Relaxed point defects in Fe4Ni5Al10 (I4/m)

Each is one defect in a periodic cell, named by the atoms that it adds and removes. Nearby atoms may have rearranged, and its site needn't be the most stable one. Unless it was free, the lattice is the bulk crystal's, which may come from another functional.

One Fe vacancy (Al40Fe15Ni20, net moment 1.5 μB), relaxed in r2SCAN:
75
Lattice="0 9.0233 5.7332 -9.0233 0 5.7332 0 -9.0233 5.7332" pbc="T T T"
Fe -0.898 2.67 2.848
Fe -2.671 -0.917 2.866
Al -2.719 3.629 4.249
Al -3.627 -2.727 4.259
Al -0.886 -1.784 4.325
Al -4.514 -0.001 4.295
Al -1.793 0.888 4.328
Al 0 4.511 4.302
Ni -0.953 -6.289 5.733
Ni -4.508 -4.51 5.733
Fe -1.824 -3.601 5.733
Fe -5.426 -1.853 5.733
Ni -2.749 -0.927 5.733
Ni -6.272 0.886 5.733
Fe -3.614 1.858 5.733
Ni -0.931 2.743 5.733
Ni -4.472 4.518 5.733
Fe -1.833 5.434 5.733
Al -1.79 -8.144 7.131
Al -0.886 -1.784 7.141
Al -7.236 -0.89 7.139
Al -1.793 0.888 7.139
Al -8.127 1.815 7.089
Al -0.877 7.232 7.139
Al -2.727 -5.4 7.208
Al -6.296 -3.628 7.206
Al -3.627 -2.727 7.207
Al -4.514 -0.001 7.171
Al -5.434 2.754 7.168
Al -2.719 3.629 7.217
Al 0 4.511 7.165
Al -3.626 6.296 7.21
Ni -3.591 -7.257 8.601
Ni -7.256 -5.43 8.58
Ni -1.76 -3.591 8.597
Fe -8.094 -2.691 8.624
Ni -5.435 -1.769 8.601
Fe -2.671 -0.917 8.6
Ni -9.022 0.003 8.599
Fe -6.361 0.944 8.573
Ni -3.591 1.766 8.599
Fe -0.898 2.67 8.619
Ni -7.256 3.593 8.62
Ni -1.76 5.432 8.603
Ni -5.435 7.255 8.599
Al -5.434 -6.269 10.031
Al -9.004 -4.525 10.049
Al -6.298 -3.671 10.02
Al -3.626 -2.727 9.99
Al -4.519 0 10.029
Al -5.393 2.727 9.991
Al -2.727 3.624 9.992
Al -6.296 5.395 9.994
Al -8.127 -7.208 10.111
Al -0.877 -1.791 10.061
Al -7.225 -0.87 10.054
Al -1.79 0.879 10.069
Al -8.141 1.789 10.069
Al -7.236 8.134 10.061
Ni -8.109 -2.706 11.466
Fe -5.443 -1.87 11.466
Ni -2.749 -0.927 11.466
Ni -6.273 0.931 11.466
Fe -3.604 1.841 11.466
Fe -7.18 3.593 11.466
Ni -8.099 6.277 11.466
Al -9.004 -4.525 12.883
Al -6.298 -3.671 12.913
Al -7.225 -0.87 12.878
Al -4.519 0 12.904
Al -8.141 1.789 12.864
Al -5.393 2.727 12.942
Fe -8.094 -2.691 14.308
Ni -9.022 0.003 14.334
Fe -6.361 0.944 14.359
